Relaxed structures: Ba4H4At3I

In Ba4H4At3I, every At atom was replaced by Cl or Br. Each began in the structure of Ba4H4At3I, and the atoms and the lattice relaxed within its symmetry.

Ba4H4At3I (I4mm), relaxed in SCAN (VASP):
{"group": "I4mm", "cell": {"a": 6.748, "c": 15.924}, "sites": [["At", "2a", 0, 0, 0.5786], ["At", "4b", 0, 0.5, 0.4211], ["Ba", "2a", 0, 0, 0.33], ["Ba", "2a", 0, 0, 0.8328], ["Ba", "4b", 0, 0.5, 0.1666], ["H", "8c", 0.2488, 0.2488, 0.7497], ["I", "2a", 0, 0, 0.0845]]}

Ba4H4At3I (I4mm), relaxed in SCAN+rVV10 (VASP):
{"group": "I4mm", "cell": {"a": 6.726, "c": 15.722}, "sites": [["At", "2a", 0, 0, 0.578], ["At", "4b", 0, 0.5, 0.4217], ["Ba", "2a", 0, 0, 0.3308], ["Ba", "2a", 0, 0, 0.8333], ["Ba", "4b", 0, 0.5, 0.1663], ["H", "8c", 0.249, 0.249, 0.7497], ["I", "2a", 0, 0, 0.0831]]}

Ba4H4ICl3 (I4mm), relaxed in PBEsol (our DFT code):
{"group": "I4mm", "cell": {"a": 6.295, "c": 14.349}, "sites": [["Ba", "2a", 0, 0, 0.3592], ["Ba", "2a", 0, 0, 0.8389], ["Ba", "4b", 0, 0.5, 0.1534], ["Cl", "2a", 0, 0, 0.5883], ["Cl", "4b", 0, 0.5, 0.4171], ["H", "8c", 0.2435, 0.2435, 0.2504], ["I", "2a", 0, 0, 0.0708]]}

Ba4H4ICl3 (I4mm), relaxed in SCAN+rVV10 (VASP):
{"group": "I4mm", "cell": {"a": 6.333, "c": 14.624}, "sites": [["Ba", "2a", 0, 0, 0.3598], ["Ba", "2a", 0, 0, 0.8396], ["Ba", "4b", 0, 0.5, 0.1534], ["Cl", "2a", 0, 0, 0.5854], ["Cl", "4b", 0, 0.5, 0.4189], ["H", "8c", 0.2444, 0.2444, 0.2505], ["I", "2a", 0, 0, 0.0686]]}

Ba4H4IBr3 (I4mm), relaxed in PBEsol (our DFT code):
{"group": "I4mm", "cell": {"a": 6.423, "c": 14.574}, "sites": [["Ba", "2a", 0, 0, 0.35], ["Ba", "2a", 0, 0, 0.8393], ["Ba", "4b", 0, 0.5, 0.1574], ["Br", "2a", 0, 0, 0.5846], ["Br", "4b", 0, 0.5, 0.4177], ["H", "8c", 0.2467, 0.2467, 0.2504], ["I", "2a", 0, 0, 0.0745]]}

Ba4H4IBr3 (I4mm), relaxed in SCAN (VASP):
{"group": "I4mm", "cell": {"a": 6.494, "c": 14.974}, "sites": [["Ba", "2a", 0, 0, 0.3504], ["Ba", "2a", 0, 0, 0.8393], ["Ba", "4b", 0, 0.5, 0.1576], ["Br", "2a", 0, 0, 0.5827], ["Br", "4b", 0, 0.5, 0.4191], ["H", "8c", 0.247, 0.247, 0.2505], ["I", "2a", 0, 0, 0.0723]]}

Ba4H4IBr3 (I4mm), relaxed in SCAN+rVV10 (VASP):
{"group": "I4mm", "cell": {"a": 6.473, "c": 14.854}, "sites": [["Ba", "2a", 0, 0, 0.3505], ["Ba", "2a", 0, 0, 0.8392], ["Ba", "4b", 0, 0.5, 0.1575], ["Br", "2a", 0, 0, 0.5826], ["Br", "4b", 0, 0.5, 0.4193], ["H", "8c", 0.2469, 0.2469, 0.2505], ["I", "2a", 0, 0, 0.0724]]}
